Relaxed structures from a DFT study of IrCp adsorbed on Ir(111) precovered with 5.8 O per nm²

They can include metastable forms and reference structures, such as a clean host or a free molecule. Learned potentials proposed many of the starting structures, and made any amorphous part.

A slab (C5H5Ir97O6), relaxed in rev-vdW-DF2 with the first 64 atoms held:
113
Lattice="10.9144 0 0 -5.4572 9.4522 0 0 0 27.5" pbc="T T F"
Ir 1.364 0.788 6
Ir 4.093 0.788 6
Ir 6.822 0.788 6
Ir 9.55 0.788 6
Ir 0 3.151 6
Ir 2.729 3.151 6
Ir 5.457 3.151 6
Ir 8.186 3.151 6
Ir -1.364 5.514 6
Ir 1.364 5.514 6
Ir 4.093 5.514 6
Ir 6.822 5.514 6
Ir -2.729 7.877 6
Ir 0 7.877 6
Ir 2.729 7.877 6
Ir 5.457 7.877 6
Ir 0 0 8.228
Ir 2.729 0 8.228
Ir 5.457 0 8.228
Ir 8.186 0 8.228
Ir -1.364 2.363 8.228
Ir 1.364 2.363 8.228
Ir 4.093 2.363 8.228
Ir 6.822 2.363 8.228
Ir -2.729 4.726 8.228
Ir 0 4.726 8.228
Ir 2.729 4.726 8.228
Ir 5.457 4.726 8.228
Ir -4.093 7.089 8.228
Ir -1.364 7.089 8.228
Ir 1.364 7.089 8.228
Ir 4.093 7.089 8.228
Ir 0 1.575 10.456
Ir 2.729 1.575 10.456
Ir 5.457 1.575 10.456
Ir 8.186 1.575 10.456
Ir -1.364 3.938 10.456
Ir 1.364 3.938 10.456
Ir 4.093 3.938 10.456
Ir 6.822 3.938 10.456
Ir -2.729 6.301 10.456
Ir 0 6.301 10.456
Ir 2.729 6.301 10.456
Ir 5.457 6.301 10.456
Ir -4.093 8.665 10.456
Ir -1.364 8.665 10.456
Ir 1.364 8.665 10.456
Ir 4.093 8.665 10.456
Ir 1.364 0.788 12.684
Ir 4.093 0.788 12.684
Ir 6.822 0.788 12.684
Ir 9.55 0.788 12.684
Ir 0 3.151 12.684
Ir 2.729 3.151 12.684
Ir 5.457 3.151 12.684
Ir 8.186 3.151 12.684
Ir -1.364 5.514 12.684
Ir 1.364 5.514 12.684
Ir 4.093 5.514 12.684
Ir 6.822 5.514 12.684
Ir -2.729 7.877 12.684
Ir 0 7.877 12.684
Ir 2.729 7.877 12.684
Ir 5.457 7.877 12.684
Ir 2.728 0.019 14.905
Ir 5.453 0.005 14.934
Ir 1.36 2.361 14.868
Ir 4.109 2.353 14.902
Ir 6.829 2.365 14.868
Ir 9.533 2.364 14.927
Ir -2.716 4.73 14.947
Ir 0.019 4.721 14.907
Ir 2.738 4.71 14.938
Ir 5.441 4.722 14.908
Ir -4.085 7.078 14.903
Ir -1.357 7.088 14.871
Ir 1.36 7.098 14.924
Ir 4.095 7.085 14.877
Ir -5.44 9.447 14.915
Ir 2.735 9.44 14.876
Ir -0.024 1.5 17.121
Ir 8.191 1.537 17.12
Ir 2.727 1.561 17.13
Ir 6.828 3.958 17.113
Ir 0.053 6.338 17.144
Ir 2.689 6.311 17.104
Ir 5.462 6.294 17.097
Ir 1.348 8.627 17.116
Ir -4.096 8.712 17.116
Ir -1.384 8.685 17.123
Ir 4.123 8.685 17.103
Ir 5.446 1.516 17.218
Ir -1.441 3.874 17.193
Ir 1.382 3.946 17.194
Ir 4.102 3.962 17.178
Ir -2.783 6.289 17.203
O -0.026 3.061 18.429
O -1.294 5.545 18.418
O 6.892 0.715 18.472
O 2.739 3.088 18.474
O 5.518 3.187 18.456
O -2.755 7.93 18.459
Ir 4.133 7.135 19.099
H 4.767 4.816 20.788
H 2.218 5.728 20.814
C 4.462 5.855 20.888
C 3.112 6.342 20.892
C 5.337 6.994 20.935
H 6.424 6.968 20.899
C 3.145 7.776 20.986
C 4.522 8.181 20.997
H 2.284 8.439 20.979
H 4.886 9.204 21.025

A slab (C5H5Ir97O6), relaxed in rev-vdW-DF2 with the first 64 atoms held:
113
Lattice="10.9144 0 0 -5.4572 9.4522 0 0 0 27.5" pbc="T T F"
Ir 1.364 0.788 6
Ir 4.093 0.788 6
Ir 6.822 0.788 6
Ir 9.55 0.788 6
Ir 0 3.151 6
Ir 2.729 3.151 6
Ir 5.457 3.151 6
Ir 8.186 3.151 6
Ir -1.364 5.514 6
Ir 1.364 5.514 6
Ir 4.093 5.514 6
Ir 6.822 5.514 6
Ir -2.729 7.877 6
Ir 0 7.877 6
Ir 2.729 7.877 6
Ir 5.457 7.877 6
Ir 0 0 8.228
Ir 2.729 0 8.228
Ir 5.457 0 8.228
Ir 8.186 0 8.228
Ir -1.364 2.363 8.228
Ir 1.364 2.363 8.228
Ir 4.093 2.363 8.228
Ir 6.822 2.363 8.228
Ir -2.729 4.726 8.228
Ir 0 4.726 8.228
Ir 2.729 4.726 8.228
Ir 5.457 4.726 8.228
Ir -4.093 7.089 8.228
Ir -1.364 7.089 8.228
Ir 1.364 7.089 8.228
Ir 4.093 7.089 8.228
Ir 0 1.575 10.456
Ir 2.729 1.575 10.456
Ir 5.457 1.575 10.456
Ir 8.186 1.575 10.456
Ir -1.364 3.938 10.456
Ir 1.364 3.938 10.456
Ir 4.093 3.938 10.456
Ir 6.822 3.938 10.456
Ir -2.729 6.301 10.456
Ir 0 6.301 10.456
Ir 2.729 6.301 10.456
Ir 5.457 6.301 10.456
Ir -4.093 8.665 10.456
Ir -1.364 8.665 10.456
Ir 1.364 8.665 10.456
Ir 4.093 8.665 10.456
Ir 1.364 0.788 12.684
Ir 4.093 0.788 12.684
Ir 6.822 0.788 12.684
Ir 9.55 0.788 12.684
Ir 0 3.151 12.684
Ir 2.729 3.151 12.684
Ir 5.457 3.151 12.684
Ir 8.186 3.151 12.684
Ir -1.364 5.514 12.684
Ir 1.364 5.514 12.684
Ir 4.093 5.514 12.684
Ir 6.822 5.514 12.684
Ir -2.729 7.877 12.684
Ir 0 7.877 12.684
Ir 2.729 7.877 12.684
Ir 5.457 7.877 12.684
Ir 2.748 0.013 14.927
Ir 5.447 0.011 14.934
Ir 8.188 0.004 14.945
Ir -1.361 2.361 14.87
Ir 1.346 2.352 14.91
Ir 4.094 2.366 14.881
Ir 6.84 2.351 14.91
Ir 0.006 4.726 14.926
Ir 2.747 4.722 14.92
Ir 8.177 4.735 14.932
Ir -4.083 7.094 14.853
Ir -1.362 7.087 14.87
Ir 1.36 7.1 14.858
Ir 4.093 7.105 14.903
Ir -5.443 9.439 14.909
Ir 5.461 4.705 14.95
Ir 0.007 1.537 17.11
Ir 2.696 1.585 17.126
Ir 5.456 1.565 17.139
Ir 1.305 3.935 17.135
Ir -1.309 3.991 17.129
Ir 0.032 6.248 17.135
Ir -2.73 6.314 17.11
Ir 2.697 6.308 17.058
Ir 5.503 6.312 17.062
Ir -4.061 8.659 17.096
Ir 1.348 8.661 17.091
Ir 8.188 1.517 17.205
Ir 6.853 4.002 17.202
Ir 4.112 8.583 17.201
Ir -1.36 8.734 17.229
Ir 4.09 4.015 17.285
O 8.278 3.191 18.436
O 0.056 7.818 18.45
O 9.632 0.746 18.483
O 2.63 3.126 18.471
O 5.489 3.079 18.474
O -2.778 7.853 18.474
Ir 4.086 6.481 19.132
H 5.278 4.529 20.907
H 2.57 4.753 20.897
C 4.721 5.462 20.949
C 3.273 5.582 20.938
H 1.947 7.403 20.914
C 4.186 7.711 20.94
H 4.276 8.794 20.877
C 5.279 6.779 20.992
C 2.946 6.974 20.959
H 6.336 7.032 20.962

A slab (C5H5Ir97O6), relaxed in rev-vdW-DF2 with the first 64 atoms held:
113
Lattice="10.9144 0 0 -5.4572 9.4522 0 0 0 27.5" pbc="T T F"
Ir 1.364 0.788 6
Ir 4.093 0.788 6
Ir 6.822 0.788 6
Ir 9.55 0.788 6
Ir 0 3.151 6
Ir 2.729 3.151 6
Ir 5.457 3.151 6
Ir 8.186 3.151 6
Ir -1.364 5.514 6
Ir 1.364 5.514 6
Ir 4.093 5.514 6
Ir 6.822 5.514 6
Ir -2.729 7.877 6
Ir 0 7.877 6
Ir 2.729 7.877 6
Ir 5.457 7.877 6
Ir 0 0 8.228
Ir 2.729 0 8.228
Ir 5.457 0 8.228
Ir 8.186 0 8.228
Ir -1.364 2.363 8.228
Ir 1.364 2.363 8.228
Ir 4.093 2.363 8.228
Ir 6.822 2.363 8.228
Ir -2.729 4.726 8.228
Ir 0 4.726 8.228
Ir 2.729 4.726 8.228
Ir 5.457 4.726 8.228
Ir -4.093 7.089 8.228
Ir -1.364 7.089 8.228
Ir 1.364 7.089 8.228
Ir 4.093 7.089 8.228
Ir 0 1.575 10.456
Ir 2.729 1.575 10.456
Ir 5.457 1.575 10.456
Ir 8.186 1.575 10.456
Ir -1.364 3.938 10.456
Ir 1.364 3.938 10.456
Ir 4.093 3.938 10.456
Ir 6.822 3.938 10.456
Ir -2.729 6.301 10.456
Ir 0 6.301 10.456
Ir 2.729 6.301 10.456
Ir 5.457 6.301 10.456
Ir -4.093 8.665 10.456
Ir -1.364 8.665 10.456
Ir 1.364 8.665 10.456
Ir 4.093 8.665 10.456
Ir 1.364 0.788 12.684
Ir 4.093 0.788 12.684
Ir 6.822 0.788 12.684
Ir 9.55 0.788 12.684
Ir 0 3.151 12.684
Ir 2.729 3.151 12.684
Ir 5.457 3.151 12.684
Ir 8.186 3.151 12.684
Ir -1.364 5.514 12.684
Ir 1.364 5.514 12.684
Ir 4.093 5.514 12.684
Ir 6.822 5.514 12.684
Ir -2.729 7.877 12.684
Ir 0 7.877 12.684
Ir 2.729 7.877 12.684
Ir 5.457 7.877 12.684
Ir 0.018 0.001 14.916
Ir 2.74 0.006 14.938
Ir 5.449 0.007 14.934
Ir 1.361 2.36 14.873
Ir 4.108 2.353 14.908
Ir 6.829 2.367 14.869
Ir 9.538 2.35 14.905
Ir -2.724 4.729 14.919
Ir 0.021 4.734 14.926
Ir 2.735 4.71 14.935
Ir 5.443 4.72 14.904
Ir -1.365 7.084 14.871
Ir 1.369 7.104 14.914
Ir 4.098 7.087 14.872
Ir 6.816 7.089 14.882
Ir 2.723 9.438 14.903
Ir -0.017 1.531 17.13
Ir 2.73 1.561 17.147
Ir 8.204 1.574 17.104
Ir -1.413 3.963 17.121
Ir 6.883 4 17.132
Ir -2.748 6.254 17.142
Ir 0.014 6.287 17.116
Ir 2.744 6.311 17.104
Ir 5.469 6.305 17.095
Ir -4.105 8.705 17.127
Ir 4.135 8.696 17.105
Ir 5.464 1.563 17.205
Ir 1.369 3.988 17.2
Ir 4.103 3.978 17.173
Ir 1.42 8.647 17.163
Ir -1.38 8.709 17.21
O -0.069 3.124 18.42
O 5.542 3.23 18.439
O -2.797 7.82 18.441
O 6.928 0.801 18.473
O 2.727 3.108 18.464
O 0.019 7.806 18.451
Ir 4.21 7.129 19.113
H 2.218 5.718 20.73
H 4.776 4.843 20.873
C 4.454 5.879 20.937
C 3.097 6.346 20.852
C 3.101 7.781 20.93
H 2.23 8.428 20.859
C 5.306 7.03 21.019
H 6.393 7.021 21.049
C 4.47 8.206 21.008
H 4.817 9.235 21.039

A slab (C5H5Ir97O6), relaxed in rev-vdW-DF2 with the first 64 atoms held:
113
Lattice="10.9144 0 0 -5.4572 9.4522 0 0 0 27.5" pbc="T T F"
Ir 1.364 0.788 6
Ir 4.093 0.788 6
Ir 6.822 0.788 6
Ir 9.55 0.788 6
Ir 0 3.151 6
Ir 2.729 3.151 6
Ir 5.457 3.151 6
Ir 8.186 3.151 6
Ir -1.364 5.514 6
Ir 1.364 5.514 6
Ir 4.093 5.514 6
Ir 6.822 5.514 6
Ir -2.729 7.877 6
Ir 0 7.877 6
Ir 2.729 7.877 6
Ir 5.457 7.877 6
Ir 0 0 8.228
Ir 2.729 0 8.228
Ir 5.457 0 8.228
Ir 8.186 0 8.228
Ir -1.364 2.363 8.228
Ir 1.364 2.363 8.228
Ir 4.093 2.363 8.228
Ir 6.822 2.363 8.228
Ir -2.729 4.726 8.228
Ir 0 4.726 8.228
Ir 2.729 4.726 8.228
Ir 5.457 4.726 8.228
Ir -4.093 7.089 8.228
Ir -1.364 7.089 8.228
Ir 1.364 7.089 8.228
Ir 4.093 7.089 8.228
Ir 0 1.575 10.456
Ir 2.729 1.575 10.456
Ir 5.457 1.575 10.456
Ir 8.186 1.575 10.456
Ir -1.364 3.938 10.456
Ir 1.364 3.938 10.456
Ir 4.093 3.938 10.456
Ir 6.822 3.938 10.456
Ir -2.729 6.301 10.456
Ir 0 6.301 10.456
Ir 2.729 6.301 10.456
Ir 5.457 6.301 10.456
Ir -4.093 8.665 10.456
Ir -1.364 8.665 10.456
Ir 1.364 8.665 10.456
Ir 4.093 8.665 10.456
Ir 1.364 0.788 12.684
Ir 4.093 0.788 12.684
Ir 6.822 0.788 12.684
Ir 9.55 0.788 12.684
Ir 0 3.151 12.684
Ir 2.729 3.151 12.684
Ir 5.457 3.151 12.684
Ir 8.186 3.151 12.684
Ir -1.364 5.514 12.684
Ir 1.364 5.514 12.684
Ir 4.093 5.514 12.684
Ir 6.822 5.514 12.684
Ir -2.729 7.877 12.684
Ir 0 7.877 12.684
Ir 2.729 7.877 12.684
Ir 5.457 7.877 12.684
Ir 1.371 2.362 14.946
Ir 4.099 2.363 14.945
Ir 6.831 2.353 14.934
Ir 9.552 2.354 14.932
Ir -2.724 4.727 14.878
Ir -0.003 4.729 14.877
Ir 2.731 4.721 14.873
Ir 5.467 4.729 14.877
Ir -1.345 7.089 14.923
Ir 1.38 7.097 14.929
Ir 4.089 7.095 14.935
Ir 6.819 7.088 14.925
Ir -5.45 9.449 14.871
Ir -2.727 9.448 14.871
Ir -0.005 9.451 14.872
Ir 2.729 9.45 14.87
Ir -1.343 3.961 17.098
Ir 1.353 3.958 17.126
Ir 4.127 3.958 17.127
Ir 6.824 3.958 17.096
Ir 0.001 6.345 17.114
Ir 5.487 6.345 17.113
Ir -2.713 6.375 17.112
Ir -4.088 8.617 17.143
Ir -1.349 8.618 17.141
Ir 1.368 8.664 17.139
Ir 4.106 8.664 17.133
Ir 0.013 1.648 17.198
Ir 5.475 1.648 17.196
Ir 8.204 1.612 17.181
Ir 2.745 1.663 17.199
Ir 2.741 6.39 17.223
O 1.381 0.728 18.424
O 4.098 0.729 18.427
O 6.826 0.76 18.454
O 9.568 0.758 18.454
O 1.312 5.505 18.457
O 4.166 5.506 18.455
Ir 8.186 4.715 19.094
H -1.428 2.759 20.831
H 6.777 2.849 20.848
C -2.034 3.66 20.899
C 7.441 3.708 20.907
H -0.5 5.311 20.917
H 6.02 5.455 20.941
C -1.543 5.009 20.954
C 7.042 5.085 20.966
C -2.68 5.887 20.968
H -2.645 6.974 20.964

A slab (C5H5Ir97O6), relaxed in rev-vdW-DF2 with the first 64 atoms held:
113
Lattice="10.9144 0 0 -5.4572 9.4522 0 0 0 27.5" pbc="T T F"
Ir 1.364 0.788 6
Ir 4.093 0.788 6
Ir 6.822 0.788 6
Ir 9.55 0.788 6
Ir 0 3.151 6
Ir 2.729 3.151 6
Ir 5.457 3.151 6
Ir 8.186 3.151 6
Ir -1.364 5.514 6
Ir 1.364 5.514 6
Ir 4.093 5.514 6
Ir 6.822 5.514 6
Ir -2.729 7.877 6
Ir 0 7.877 6
Ir 2.729 7.877 6
Ir 5.457 7.877 6
Ir 0 0 8.228
Ir 2.729 0 8.228
Ir 5.457 0 8.228
Ir 8.186 0 8.228
Ir -1.364 2.363 8.228
Ir 1.364 2.363 8.228
Ir 4.093 2.363 8.228
Ir 6.822 2.363 8.228
Ir -2.729 4.726 8.228
Ir 0 4.726 8.228
Ir 2.729 4.726 8.228
Ir 5.457 4.726 8.228
Ir -4.093 7.089 8.228
Ir -1.364 7.089 8.228
Ir 1.364 7.089 8.228
Ir 4.093 7.089 8.228
Ir 0 1.575 10.456
Ir 2.729 1.575 10.456
Ir 5.457 1.575 10.456
Ir 8.186 1.575 10.456
Ir -1.364 3.938 10.456
Ir 1.364 3.938 10.456
Ir 4.093 3.938 10.456
Ir 6.822 3.938 10.456
Ir -2.729 6.301 10.456
Ir 0 6.301 10.456
Ir 2.729 6.301 10.456
Ir 5.457 6.301 10.456
Ir -4.093 8.665 10.456
Ir -1.364 8.665 10.456
Ir 1.364 8.665 10.456
Ir 4.093 8.665 10.456
Ir 1.364 0.788 12.684
Ir 4.093 0.788 12.684
Ir 6.822 0.788 12.684
Ir 9.55 0.788 12.684
Ir 0 3.151 12.684
Ir 2.729 3.151 12.684
Ir 5.457 3.151 12.684
Ir 8.186 3.151 12.684
Ir -1.364 5.514 12.684
Ir 1.364 5.514 12.684
Ir 4.093 5.514 12.684
Ir 6.822 5.514 12.684
Ir -2.729 7.877 12.684
Ir 0 7.877 12.684
Ir 2.729 7.877 12.684
Ir 5.457 7.877 12.684
Ir -0.002 0.007 14.874
Ir 2.715 0.006 14.933
Ir 6.826 2.336 14.926
Ir -1.349 2.36 14.908
Ir 4.08 2.357 14.909
Ir -2.724 4.723 14.869
Ir 0.007 4.711 14.943
Ir 2.729 4.728 14.887
Ir 5.468 4.715 14.91
Ir -4.096 7.109 14.902
Ir -1.371 7.121 14.874
Ir 1.37 7.084 14.869
Ir 4.104 7.115 14.877
Ir 0.013 9.442 14.879
Ir 1.369 2.364 14.955
Ir 2.736 9.449 14.958
Ir -2.705 6.323 17.047
Ir 2.792 6.274 17.044
Ir 5.498 1.514 17.113
Ir -1.361 3.968 17.138
Ir 4.173 3.971 17.133
Ir 6.795 3.952 17.111
Ir 5.476 6.218 17.099
Ir -0.112 6.273 17.079
Ir -1.321 8.595 17.129
Ir 1.366 8.556 17.14
Ir 8.112 1.538 17.189
Ir 0.001 1.618 17.219
Ir 2.747 1.567 17.235
Ir -4.07 8.597 17.217
Ir 4.049 8.601 17.194
Ir 1.296 4.053 17.254
O 8.155 3.222 18.439
O 2.791 3.273 18.425
O 1.353 0.745 18.475
O 4.215 0.701 18.459
O 9.503 0.775 18.452
O 5.44 7.729 18.456
Ir 1.375 6.389 19.084
H 3.649 7.252 20.738
C 2.627 6.895 20.849
C 1.443 7.714 20.85
H 1.422 8.797 20.756
H 2.85 4.655 20.876
C 2.206 5.53 20.911
H 0.134 4.62 21.037
C 0.756 5.511 20.991
C 0.292 6.863 20.985
H -0.744 7.191 20.997
